Relaxed crystal structures

BaZn2Ge2 (I4/mmm), relaxed in PBE:
{"group": "I4/mmm", "cell": {"a": 4.588, "c": 10.557}, "sites": [["Ba", "2a", 0, 0, 0], ["Zn", "4d", 0, 0.5, 0.25], ["Ge", "4e", 0, 0, 0.3764]]}

BaPt2Cd2 (I4/mmm), relaxed in PBE:
{"group": "I4/mmm", "cell": {"a": 4.484, "c": 12.165}, "sites": [["Ba", "2a", 0, 0, 0], ["Cd", "4d", 0, 0.5, 0.25], ["Pt", "4e", 0, 0, 0.3923]]}

BaPd2As2 (I4/mmm), relaxed in PBE:
{"group": "I4/mmm", "cell": {"a": 4.534, "c": 10.556}, "sites": [["Ba", "2a", 0, 0, 0], ["Pd", "4d", 0, 0.5, 0.25], ["As", "4e", 0, 0, 0.369]]}

BaAuAl3 (I4mm), relaxed in PBE:
{"group": "I4mm", "cell": {"a": 4.532, "c": 11.295}, "sites": [["Ba", "2a", 0, 0, 0], ["Au", "2a", 0, 0, 0.6305], ["Al", "2a", 0, 0, 0.3927], ["Al", "4b", 0, 0.5, 0.2515]]}

LiBa2AlGe2 (P-4m2), relaxed in PBE:
{"group": "P-4m2", "cell": {"a": 4.57, "c": 7.774}, "sites": [["Al", "1a", 0, 0, 0], ["Li", "1b", 0.5, 0.5, 0], ["Ba", "2g", 0, 0.5, 0.6749], ["Ge", "2g", 0, 0.5, 0.1948]]}

BaRu2Sb2 (I4/mmm), relaxed in PBE:
{"group": "I4/mmm", "cell": {"a": 4.5, "c": 12.236}, "sites": [["Ba", "2a", 0, 0, 0], ["Ru", "4d", 0, 0.5, 0.25], ["Sb", "4e", 0, 0, 0.3567]]}

BaRu2Sb2 (P4/nmm), relaxed in PBE:
{"group": "P4/nmm", "origin": 2, "cell": {"a": 4.647, "c": 10.829}, "sites": [["Ba", "2c", 0.25, 0.25, 0.253], ["Sb", "2a", 0.75, 0.25, 0], ["Ru", "2b", 0.75, 0.25, 0.5], ["Sb", "2c", 0.25, 0.25, 0.6214], ["Ru", "2c", 0.25, 0.25, 0.8769]]}

BaPt2Ge2 (P4/nmm), relaxed in PBE:
{"group": "P4/nmm", "origin": 2, "cell": {"a": 4.558, "c": 10.282}, "sites": [["Ba", "2c", 0.25, 0.25, 0.2465], ["Ge", "2a", 0.75, 0.25, 0], ["Pt", "2b", 0.75, 0.25, 0.5], ["Ge", "2c", 0.25, 0.25, 0.6203], ["Pt", "2c", 0.25, 0.25, 0.8796]]}
